Relaxed structures from a DFT study of interstitial H near the interface of amorphous Al2O3 on amorphous In3GaZn2O8

They can include metastable forms and reference structures, such as a clean host or a free molecule. Learned potentials proposed many of the starting structures, and made any amorphous part.

A periodic cell (Al52Ga10HIn30O158Zn20, charge +1), relaxed in r2SCAN:
271
Lattice="11 0 0 0 11 0 0 0 26.1985" pbc="T T T"
O 7.542 9.49 0.234
O 0.337 10.081 0.196
In 8.241 3.536 0.395
In 2.558 3.755 0.629
O 5.544 7.175 0.608
Zn 3.602 0.347 0.758
Zn 6.936 0.252 0.797
O 9.226 5.199 1.003
Ga 5.732 5.287 1.034
O 5.984 3.207 1.142
In 3.469 7.465 1.086
O 1.317 7.744 1.147
In 9.398 9.121 1.065
O 3.856 5.227 1.408
In 0.092 6.041 1.404
Zn 0.05 2.439 1.611
O 9.184 2.251 1.705
O 3.273 9.684 1.725
O 3.296 2.044 1.904
Zn 1.337 9.725 1.944
O 1.041 3.993 2.26
O 5.851 0.121 2.423
O 9.441 7.508 2.4
O 0.861 0.805 2.551
O 8.853 10.529 2.567
O 6.522 5.641 2.75
Zn 8.456 5.745 2.705
In 5.336 2.134 2.779
O 3.939 7.269 3.154
Zn 4.115 5.186 3.405
Ga 10.327 0.112 3.493
Ga 2.34 1.547 3.458
Zn 8.87 2.734 3.528
O 0.561 6.521 3.612
O 0.24 9.451 3.621
In 4.284 9.464 3.553
O 7.161 1.974 3.937
O 9.435 4.514 4.006
Ga 10.188 7.75 4.108
In 7.262 10.706 4.135
O 4.698 3.524 4.206
O 6.145 8.935 4.216
O 3.536 0.37 4.271
In 0.638 4.444 4.307
Zn 2.309 7.126 4.264
O 10.041 1.507 4.614
In 6.399 6.892 4.555
O 2.647 5.295 4.816
O 1.762 2.579 4.876
O 8.529 7.132 5.002
O 2.945 8.713 5.211
Zn 1.181 9.494 5.35
In 6.314 2.876 5.624
O 8.826 10.166 5.576
O 6.84 4.989 5.68
O 10.836 8.109 5.897
Zn 4.307 0.5 6.032
O 6.341 0.502 5.99
In 8.945 5.012 6.043
In 3.146 3.875 6.158
O 0.089 4.831 6.313
O 5.162 6.933 6.268
In 9.14 1.042 6.471
Zn 1.165 1.579 6.498
O 4.515 2.37 6.619
O 8.14 2.957 6.754
In 8.855 8.413 6.825
O 1.221 10.647 6.843
Zn 0.375 6.566 7.048
In 3.86 8.24 7.101
Zn 5.848 5.47 7.309
O 10.627 1.862 7.578
O 4.292 10.295 7.609
O 2.104 2.85 7.711
O 9.344 6.443 7.651
O 1.756 7.76 7.872
O 7.153 8.761 7.986
In 6.408 10.771 8.007
O 4.155 4.717 8.066
Ga 0.891 9.47 8.184
O 8.324 0.565 8.395
In 3.976 2.551 8.691
In 7.763 2.776 8.844
O 10.138 9.175 8.796
O 6.806 4.836 8.931
O 5.925 1.709 8.951
In 0.375 3.039 9.058
Zn 8.627 5.601 9.237
O 4.348 7.992 9.206
O 9.443 3.86 9.689
Zn 2.233 7.507 9.816
O 1.754 9.68 9.815
In 3.88 10.109 9.799
In 6.525 8.1 9.856
O 3.205 1.1 9.995
In 4.77 5.248 10.03
In 9.26 0.07 10.157
O 6.009 10.128 10.246
Ga 10.118 8.05 10.332
O 1.776 3.758 10.399
O 8.473 7.174 10.432
O 10.791 1.407 10.468
O 0.495 6.914 10.634
Zn 1.44 0.454 10.658
O 4.587 3.29 10.713
O 7.947 1.695 10.896
Zn 5.965 1.846 10.961
O 3.171 6.325 11.057
O 5.989 6.496 11.199
Ga 2.946 2.758 11.541
O 9.808 9.506 11.525
In 9.327 2.937 11.789
In 1.411 5.331 11.875
O 3.667 9.501 11.925
Zn 7.847 6.347 12.176
O 2.07 1.288 12.323
In 4.455 7.478 12.319
Zn 5.554 10.328 12.332
O 10.813 4.062 12.502
O 5.363 1.166 12.646
O 7.936 4.448 12.664
O 2.879 4.076 12.832
O 6.185 8.613 12.768
Ga 9.902 8.896 13.287
O 9.977 1.467 13.396
O 8.633 7.547 13.53
Ga 0.831 1.458 13.628
In 2.448 9.504 13.62
O 0.615 8.377 13.715
O 3.345 7.564 13.996
O 0.953 5.663 14.058
O 5.579 3.588 14.188
Al 0.003 4.221 14.234
Al 7.254 4.168 14.234
Ga 5.85 1.688 14.314
Zn 3.785 4.31 14.415
In 7.121 8.704 14.592
O 1.273 10.951 14.589
O 0.992 2.874 14.775
O 9.383 9.873 14.815
O 6.449 10.745 14.754
O 7.686 2.48 14.949
Al 0.768 7.108 14.954
In 9.321 0.97 15.325
O 9.61 4.447 15.295
O 7.236 5.59 15.337
O 3.09 9.426 15.692
O 4.047 5.776 15.834
O 10.206 7.251 15.846
Al 3.641 7.667 15.824
H 7.564 2.619 15.932
Al 8.937 5.984 15.939
O 5.63 7.705 15.903
O 5.269 1.565 16.111
O 1.933 6.939 16.237
O 3.035 3.547 16.29
Al 9.767 8.932 16.328
Al 1.843 10.536 16.276
Al 5.736 5.886 16.393
Al 6.226 0.102 16.475
Al 1.282 2.655 16.56
O 8.063 8.458 16.604
Al 2.39 5.237 16.678
O 10.456 2.072 16.75
O 7.948 0.37 16.886
O 2.117 1.149 16.879
O 0.277 9.745 16.924
Al 4.529 2.901 17.033
O 0.702 4.364 17.024
Al 9.842 3.718 17.224
O 5.715 4.219 17.226
O 5.505 9.824 17.408
Al 6.527 8.267 17.492
O 8.865 5.252 17.564
O 8.005 2.922 17.654
O 3.867 7.76 17.846
O 6.592 6.437 17.952
Al 7.263 4.503 18.094
O 2.588 10.259 18.21
Al 4.08 9.408 18.349
Al 7.941 1.315 18.381
O 2.578 5.334 18.434
O 4.16 2.106 18.528
Al 2.525 1.147 18.738
Al 0.827 9.654 18.67
O 1.432 2.623 18.754
Al 2.704 6.994 18.939
O 6.445 0.678 19.105
O 10.169 3.546 19.085
Al 1.121 4.422 19.06
O 1.317 8.034 19.148
O 6.825 8.574 19.242
O 10.138 9.144 19.263
O 9.316 0.967 19.41
O 0.048 5.798 19.427
O 0.786 0.268 19.513
Al 10.871 1.924 19.484
Al 7.203 6.846 19.693
O 7.482 4.758 19.847
Al 9.432 5.069 19.899
Al 10.649 7.478 19.897
Al 5.05 1.591 19.995
O 8.915 6.841 20.015
O 4.518 9.393 20.129
Al 6.359 10.025 20.282
Al 9.46 10.407 20.259
O 3.313 0.902 20.428
O 3.417 6.828 20.542
O 1.829 4.353 20.878
O 5.918 6.427 20.859
O 5.907 2.869 20.976
O 7.948 10.265 21.055
O 0.431 1.961 21.228
Al 6.12 4.671 21.311
Al 4.814 7.8 21.296
Al 0.944 0.248 21.437
O 5.559 0.401 21.359
O 2.037 9.85 21.518
Al 3.762 10.49 21.488
O 9.825 4.667 21.59
Al 2.927 5.537 21.631
O 0.12 7.474 21.612
O 10.399 10.461 21.722
O 6.155 8.824 21.952
Al 1.354 3.14 22.07
O 4.346 4.613 22.193
Al 6.502 1.705 22.309
Al 1.669 8.196 22.374
Al 0.083 5.794 22.496
O 3.605 8.333 22.569
Al 7.534 9.616 22.647
O 8.161 2.322 22.681
O 7.165 4.886 22.815
O 1.864 6.346 22.785
O 2.742 2.457 22.993
Al 8.81 4.136 22.952
O 0.613 4.085 23.315
O 3.961 10.95 23.284
O 1.001 0.465 23.407
Al 10.43 10.039 23.415
O 6.993 0.114 23.549
Al 4.125 3.436 23.503
O 8.956 8.937 23.459
O 5.566 2.416 23.68
O 9.777 5.912 23.735
O 0.719 8.844 23.849
Al 2.632 0.901 23.865
O 4.971 6.463 24.055
Al 6.518 5.784 24.22
Al 4.105 7.93 24.199
Al 8.55 1.558 24.259
Al 5.386 10.821 24.344
Al 9.21 7.406 24.399
O 9.82 0.353 24.561
O 9.327 3.385 24.59
O 7.516 7.138 24.829
O 5.345 9.117 24.813
Al 0.057 3.87 24.951
O 3.986 3.408 25.288
O 2.778 8.054 25.334
Al 0.517 0.624 25.354
O 2.333 0.633 25.542
O 7.445 1.806 25.642
Al 5.667 2.604 25.579
O 6.561 4.625 25.562
Al 0.986 8.423 25.61
O 5.171 0.782 25.827
O 10.232 7.779 25.785
Al 6.512 8.23 25.818
O 0.449 2.352 25.851
O 1.001 4.974 25.956

A periodic cell (Al52Ga10HIn30O158Zn20, charge -1), relaxed in r2SCAN:
271
Lattice="11 0 0 0 11 0 0 0 26.1985" pbc="T T T"
O 7.594 9.509 0.232
O 0.339 10.059 0.185
In 8.197 3.563 0.399
O 5.52 7.181 0.555
In 2.555 3.738 0.659
Zn 3.628 0.336 0.786
Zn 7.31 0.323 1.022
O 9.247 5.186 0.985
Ga 5.716 5.294 1.03
O 5.976 3.215 1.132
In 3.46 7.47 1.106
O 1.312 7.735 1.141
In 9.434 9.071 1.072
O 3.843 5.235 1.402
In 0.115 6.007 1.441
Zn 10.997 2.407 1.648
O 9.11 2.224 1.685
O 3.269 9.675 1.734
O 3.281 2.04 1.905
Zn 1.333 9.734 1.962
O 1.008 3.965 2.259
O 5.91 0.143 2.388
O 9.446 7.479 2.4
O 8.835 10.565 2.489
O 0.839 0.782 2.562
O 6.528 5.655 2.713
Zn 8.458 5.729 2.7
In 5.33 2.122 2.782
O 3.926 7.259 3.162
Zn 4.125 5.195 3.418
Ga 10.285 0.082 3.531
Ga 2.328 1.534 3.467
Zn 8.849 2.744 3.533
O 0.565 6.499 3.607
O 0.203 9.431 3.609
In 4.26 9.444 3.587
O 7.153 1.978 3.948
O 9.431 4.517 3.998
Ga 10.186 7.717 4.122
O 4.712 3.532 4.184
O 6.149 8.922 4.175
In 7.227 10.711 4.169
O 3.575 0.386 4.251
In 0.635 4.417 4.326
Zn 2.305 7.113 4.309
O 10.033 1.529 4.59
In 6.406 6.887 4.567
O 2.638 5.277 4.806
O 1.767 2.57 4.883
O 8.534 7.133 5.003
O 2.926 8.723 5.213
Zn 1.155 9.489 5.361
O 8.871 10.179 5.507
In 6.302 2.897 5.629
O 6.837 5.006 5.679
O 10.845 8.087 5.896
Zn 4.3 0.509 6.048
O 6.338 0.493 6.002
In 8.944 5.004 6.062
In 3.136 3.907 6.203
O 0.091 4.828 6.319
O 5.135 6.94 6.259
In 9.138 1.056 6.464
Zn 1.19 1.566 6.515
O 4.508 2.381 6.614
O 8.134 2.968 6.749
In 8.87 8.424 6.831
O 1.206 10.637 6.855
Zn 0.372 6.557 7.089
In 3.854 8.254 7.129
Zn 5.852 5.503 7.322
O 10.63 1.891 7.544
O 4.28 10.314 7.631
O 2.11 2.842 7.728
O 9.348 6.444 7.658
O 1.759 7.753 7.89
O 7.152 8.766 7.971
In 6.409 10.777 8.029
O 4.161 4.718 8.076
Ga 0.897 9.462 8.211
O 8.333 0.578 8.389
In 3.986 2.555 8.701
In 7.766 2.778 8.85
O 10.143 9.163 8.818
O 6.815 4.843 8.932
O 5.92 1.707 8.966
In 0.363 3.036 9.059
O 4.345 8.009 9.24
Zn 8.636 5.61 9.254
O 9.447 3.866 9.706
Zn 2.283 7.502 9.831
O 1.768 9.684 9.837
In 3.89 10.131 9.831
In 6.551 8.101 9.863
O 3.188 1.129 10.036
In 4.818 5.242 10.045
In 9.226 0.053 10.19
O 6.026 10.136 10.269
O 1.783 3.723 10.401
Ga 10.154 8.044 10.363
O 10.768 1.41 10.465
O 8.509 7.168 10.471
Zn 1.399 0.436 10.664
O 4.602 3.29 10.736
O 0.546 6.917 10.661
O 7.942 1.704 10.914
Zn 5.977 1.863 10.993
O 3.21 6.306 11.091
O 6.023 6.487 11.234
Ga 2.952 2.688 11.52
O 9.861 9.485 11.581
In 9.329 2.948 11.802
In 1.446 5.305 11.842
O 3.701 9.504 11.961
Zn 7.866 6.339 12.197
O 2.068 1.221 12.342
In 4.489 7.486 12.326
Zn 5.602 10.337 12.343
O 10.809 4.118 12.504
O 5.366 1.17 12.684
O 7.956 4.453 12.69
O 2.831 3.99 12.837
O 6.237 8.609 12.772
Ga 9.933 8.877 13.33
O 10.009 1.46 13.38
Ga 0.837 1.419 13.639
O 8.685 7.491 13.624
In 2.478 9.514 13.641
O 0.646 8.374 13.799
O 3.395 7.589 14.028
O 1.059 5.644 14.128
O 5.555 3.627 14.229
Al 7.266 4.093 14.243
Al 0.067 4.229 14.213
Ga 5.94 1.732 14.316
Zn 3.775 4.306 14.372
In 7.153 8.681 14.595
O 1.304 10.944 14.637
O 7.666 2.431 14.825
O 1.01 2.855 14.777
O 9.398 9.889 14.848
O 6.469 10.687 14.752
Al 0.807 7.09 15.008
In 9.21 1.047 15.277
O 9.716 4.485 15.32
O 7.252 5.55 15.339
O 4.053 5.761 15.83
Al 3.665 7.668 15.84
O 3.112 9.423 15.754
Al 8.935 5.999 15.894
O 10.244 7.237 15.911
O 5.652 7.676 15.929
O 5.279 1.539 16.121
O 3.043 3.515 16.321
O 1.97 6.939 16.302
Al 9.787 8.934 16.337
Al 1.84 10.515 16.307
Al 6.214 0.064 16.437
Al 5.747 5.857 16.357
Al 1.308 2.635 16.535
O 8.09 8.418 16.634
O 10.419 2.121 16.739
Al 2.451 5.229 16.689
H 7.461 2.65 16.823
O 7.92 0.343 16.919
O 2.083 1.126 16.947
Al 4.535 2.861 17.046
O 0.295 9.72 16.975
O 0.778 4.359 17.07
Al 10.013 3.826 17.169
O 5.691 4.218 17.238
O 5.526 9.804 17.421
O 8.826 5.164 17.516
Al 6.542 8.244 17.505
O 7.738 2.807 17.753
O 3.918 7.747 17.889
O 6.608 6.404 17.972
Al 7.214 4.558 18.123
O 2.602 10.239 18.274
Al 4.106 9.402 18.372
Al 7.894 1.162 18.462
O 2.656 5.319 18.46
O 4.163 2.068 18.561
Al 0.849 9.624 18.713
Al 2.507 1.124 18.788
O 1.426 2.623 18.832
O 10.054 3.483 19.04
Al 2.753 6.984 18.965
Al 1.235 4.412 19.109
O 6.411 0.578 19.19
O 1.333 7.981 19.158
O 6.843 8.55 19.262
O 10.167 9.103 19.317
O 9.303 0.912 19.443
O 0.067 5.716 19.428
O 0.778 0.264 19.529
Al 10.841 1.919 19.492
Al 7.219 6.835 19.715
O 7.484 4.716 19.867
Al 9.439 4.997 19.906
Al 10.674 7.416 19.893
Al 5.028 1.541 20.047
O 8.939 6.78 19.985
O 4.529 9.363 20.161
Al 6.351 9.982 20.335
Al 9.47 10.357 20.303
O 3.297 0.87 20.483
O 3.429 6.809 20.59
O 1.856 4.344 20.922
O 5.93 6.397 20.864
O 5.911 2.83 20.991
O 7.953 10.234 21.089
O 0.408 1.962 21.246
Al 6.125 4.636 21.328
Al 4.833 7.763 21.347
O 5.545 0.365 21.419
Al 0.948 0.249 21.457
O 2.004 9.818 21.502
Al 3.745 10.425 21.543
O 9.84 4.624 21.598
O 0.13 7.423 21.61
Al 2.948 5.526 21.686
O 10.405 10.459 21.752
O 6.182 8.786 21.974
Al 1.346 3.122 22.101
O 4.359 4.577 22.205
Al 6.506 1.672 22.339
Al 1.662 8.184 22.383
Al 0.09 5.77 22.519
O 3.61 8.389 22.571
O 8.161 2.311 22.695
Al 7.537 9.607 22.69
O 7.169 4.881 22.82
O 1.877 6.344 22.82
O 2.739 2.448 23.015
Al 8.81 4.133 22.968
O 0.612 4.081 23.342
O 3.949 10.933 23.323
O 1.016 0.455 23.408
Al 10.443 10.039 23.443
Al 4.134 3.412 23.524
O 8.973 8.932 23.471
O 6.997 0.109 23.568
O 5.573 2.401 23.694
O 9.75 5.904 23.715
O 0.726 8.832 23.847
Al 2.636 0.897 23.907
O 4.987 6.512 23.919
Al 6.511 5.811 24.21
Al 4.122 7.964 24.206
Al 8.556 1.566 24.283
Al 9.207 7.397 24.406
Al 5.391 10.84 24.388
O 9.828 0.358 24.57
O 9.322 3.385 24.595
O 7.509 7.162 24.826
O 5.367 9.13 24.819
Al 0.05 3.857 24.986
O 3.985 3.418 25.294
O 2.789 8.052 25.329
Al 0.512 0.619 25.392
O 2.314 0.64 25.576
Al 5.643 2.558 25.609
O 6.548 4.665 25.554
Al 0.996 8.404 25.614
O 7.447 1.793 25.66
O 5.109 0.812 25.814
O 10.251 7.752 25.765
Al 6.533 8.268 25.848
O 0.411 2.339 25.877
O 1.012 4.964 25.96

A periodic cell (Al52Ga10HIn30O158Zn20, charge -1), relaxed in r2SCAN:
271
Lattice="11 0 0 0 11 0 0 0 26.1985" pbc="T T T"
O 7.547 9.49 0.241
O 0.349 10.093 0.201
In 8.221 3.548 0.409
In 2.54 3.759 0.637
O 5.528 7.162 0.566
Zn 6.963 0.258 0.837
Zn 3.588 0.361 0.773
O 9.214 5.217 0.982
Ga 5.718 5.282 1.044
O 5.967 3.21 1.149
In 3.464 7.471 1.098
O 1.321 7.749 1.147
In 9.403 9.132 1.095
O 3.842 5.231 1.405
In 0.091 6.042 1.42
Zn 0.031 2.441 1.637
O 9.162 2.268 1.713
O 3.269 9.692 1.725
O 3.281 2.057 1.899
Zn 1.334 9.735 1.965
O 1.022 4.005 2.257
O 5.851 0.133 2.425
O 9.438 7.506 2.406
O 0.847 0.809 2.569
O 8.845 10.557 2.561
O 6.519 5.65 2.736
Zn 8.452 5.747 2.709
In 5.32 2.136 2.806
O 3.938 7.273 3.152
Zn 4.121 5.205 3.42
Ga 10.309 0.109 3.537
Ga 2.336 1.552 3.464
Zn 8.859 2.743 3.549
O 0.566 6.522 3.604
O 0.225 9.451 3.618
In 4.283 9.476 3.563
O 7.147 1.988 3.951
O 9.431 4.528 4.005
Ga 10.184 7.737 4.122
O 4.696 3.542 4.214
O 6.155 8.937 4.194
In 7.256 10.717 4.157
O 3.58 0.41 4.259
In 0.637 4.45 4.321
Zn 2.313 7.134 4.291
O 10.024 1.523 4.631
In 6.405 6.9 4.58
O 2.641 5.301 4.819
O 1.764 2.592 4.872
O 8.532 7.136 5.012
O 2.958 8.737 5.197
Zn 1.177 9.484 5.354
O 8.851 10.172 5.559
In 6.311 2.89 5.653
O 6.83 5.003 5.692
O 10.852 8.095 5.889
O 6.361 0.517 6.016
Zn 4.306 0.516 6.055
In 8.941 5.015 6.058
In 3.148 3.896 6.183
O 0.091 4.827 6.327
O 5.15 6.954 6.283
In 9.094 1.045 6.496
Zn 1.183 1.56 6.473
O 4.512 2.381 6.64
O 8.141 2.98 6.792
O 1.297 10.639 6.838
In 8.872 8.432 6.854
Zn 0.382 6.568 7.076
In 3.867 8.287 7.122
Zn 5.841 5.496 7.329
O 10.643 1.79 7.552
O 2.093 2.844 7.707
O 9.347 6.446 7.65
O 4.287 10.343 7.652
O 1.782 7.771 7.863
O 7.14 8.797 7.987
O 4.154 4.711 8.091
In 6.402 10.807 8.052
Ga 0.909 9.482 8.187
O 8.314 0.616 8.463
In 3.94 2.552 8.724
O 10.156 9.138 8.741
In 7.748 2.795 8.9
O 6.814 4.839 8.947
O 5.886 1.726 9.002
In 0.329 3.006 9.009
Zn 8.632 5.624 9.24
O 4.329 8.05 9.249
O 9.472 3.9 9.737
Zn 2.308 7.517 9.799
O 1.745 9.7 9.836
In 6.531 8.145 9.872
In 3.868 10.155 9.863
O 3.133 1.141 10.088
In 4.831 5.215 10.051
In 9.145 0.102 10.312
Ga 10.159 8.059 10.291
O 6.004 10.172 10.326
O 1.727 3.654 10.386
O 8.504 7.201 10.429
O 10.717 1.456 10.504
O 0.541 6.896 10.566
Zn 1.326 0.423 10.706
O 4.545 3.288 10.786
O 7.914 1.801 10.987
Zn 5.943 1.867 11.018
O 3.202 6.285 11.066
O 6.017 6.499 11.207
Ga 2.891 2.648 11.562
O 9.942 9.449 11.581
In 1.409 5.267 11.685
In 9.402 3.038 11.829
O 3.679 9.466 11.976
Zn 7.863 6.329 12.118
In 4.48 7.454 12.327
O 1.959 1.217 12.394
Zn 5.576 10.33 12.418
O 7.947 4.469 12.64
O 5.238 1.175 12.698
O 10.806 4.331 12.694
O 2.69 3.993 12.85
O 6.204 8.588 12.8
O 9.93 1.424 13.34
Ga 9.986 8.7 13.282
O 8.683 7.398 13.559
In 2.442 9.383 13.634
Ga 0.749 1.288 13.743
O 0.669 8.081 13.748
O 3.388 7.484 14.042
O 5.463 3.836 14.138
Ga 5.72 1.98 14.234
Al 7.225 4.163 14.183
Al 0.151 4.145 14.395
Zn 3.631 4.488 14.359
In 7.19 8.542 14.589
O 1.232 10.761 14.619
O 7.514 2.465 14.688
O 6.692 10.647 14.672
O 1.323 5.372 14.822
O 9.453 9.732 14.779
In 8.713 0.743 14.879
O 0.886 2.662 14.931
Al 0.842 7.017 15.154
O 9.704 4.349 15.403
O 7.271 5.548 15.35
O 3.2 9.435 15.688
O 4.02 5.778 15.878
O 10.219 7.157 15.924
Al 3.691 7.669 15.877
O 5.674 7.651 15.915
O 5.188 1.529 15.987
Al 8.959 5.874 15.955
Al 6.159 0.061 16.313
O 2.99 3.514 16.32
Al 9.804 8.878 16.341
Al 1.876 10.453 16.296
Al 5.729 5.828 16.37
O 1.995 7.109 16.454
Al 2.302 5.242 16.599
O 8.094 8.45 16.649
Al 1.304 2.582 16.711
O 7.843 0.393 16.83
H 7.495 2.647 16.83
O 2.158 1.063 16.911
Al 4.48 2.857 17.01
O 0.327 9.633 16.951
O 10.549 2.031 17.194
O 5.705 4.168 17.201
O 0.711 4.347 17.18
Al 9.987 3.737 17.297
O 5.533 9.822 17.363
Al 6.536 8.239 17.498
O 8.821 5.131 17.579
O 7.783 2.798 17.753
O 4.014 7.746 17.906
O 6.601 6.379 17.97
Al 7.198 4.535 18.146
O 2.627 10.174 18.239
Al 7.897 1.117 18.415
O 2.635 5.321 18.398
Al 4.154 9.401 18.381
O 4.224 2.008 18.509
Al 0.863 9.577 18.688
Al 2.548 1.076 18.759
O 1.53 2.612 18.783
Al 2.77 6.971 18.907
Al 1.237 4.409 19.095
O 6.437 0.544 19.2
Al 10.832 1.858 19.203
O 10.05 3.494 19.157
O 1.358 7.969 19.204
O 6.826 8.541 19.254
O 10.173 9.074 19.298
O 0.806 0.231 19.45
O 9.288 0.841 19.397
O 0.071 5.72 19.478
Al 7.213 6.824 19.716
O 7.458 4.709 19.887
Al 9.444 5.003 19.95
Al 10.682 7.409 19.917
Al 5.055 1.52 20.024
O 8.929 6.78 20.002
O 4.542 9.363 20.168
Al 9.461 10.323 20.286
O 3.336 0.843 20.439
Al 6.363 9.971 20.351
O 3.448 6.792 20.552
O 1.873 4.329 20.892
O 5.937 6.399 20.883
O 5.899 2.821 20.988
O 0.429 1.943 21.135
O 7.961 10.198 21.103
Al 6.115 4.634 21.328
Al 4.825 7.76 21.328
Al 0.924 0.257 21.369
O 5.555 0.356 21.429
O 2.006 9.845 21.514
Al 3.748 10.426 21.534
O 0.107 7.44 21.641
O 9.808 4.664 21.653
Al 2.944 5.52 21.651
O 10.411 10.441 21.725
Al 1.324 3.097 22.036
O 6.173 8.78 21.99
O 4.357 4.579 22.207
Al 6.489 1.669 22.33
Al 1.652 8.189 22.38
Al 0.092 5.774 22.543
O 3.601 8.375 22.559
O 8.147 2.285 22.694
Al 7.542 9.586 22.704
O 7.161 4.856 22.83
O 1.883 6.343 22.795
O 2.728 2.423 22.968
Al 8.779 4.067 22.96
O 0.63 4.057 23.311
O 3.934 10.928 23.32
O 0.965 0.458 23.42
Al 10.462 10.061 23.429
Al 4.107 3.391 23.501
O 8.985 8.936 23.489
O 7.001 0.097 23.588
O 5.551 2.377 23.693
O 9.839 5.915 23.813
Al 2.598 0.886 23.867
O 0.73 8.838 23.859
O 4.988 6.505 23.961
Al 6.511 5.789 24.215
Al 4.109 7.955 24.195
Al 8.527 1.531 24.284
Al 9.231 7.408 24.434
Al 5.375 10.835 24.369
O 9.808 0.35 24.587
O 9.313 3.372 24.589
O 7.521 7.14 24.822
O 5.355 9.125 24.816
Al 0.039 3.892 24.95
O 3.969 3.405 25.28
O 2.787 8.06 25.332
Al 0.502 0.644 25.383
O 2.319 0.663 25.55
Al 5.647 2.603 25.599
O 6.531 4.624 25.551
Al 0.992 8.433 25.626
O 7.431 1.809 25.659
O 5.158 0.787 25.846
O 10.236 7.802 25.814
Al 6.52 8.233 25.823
O 0.421 2.371 25.863
O 0.998 4.988 25.949
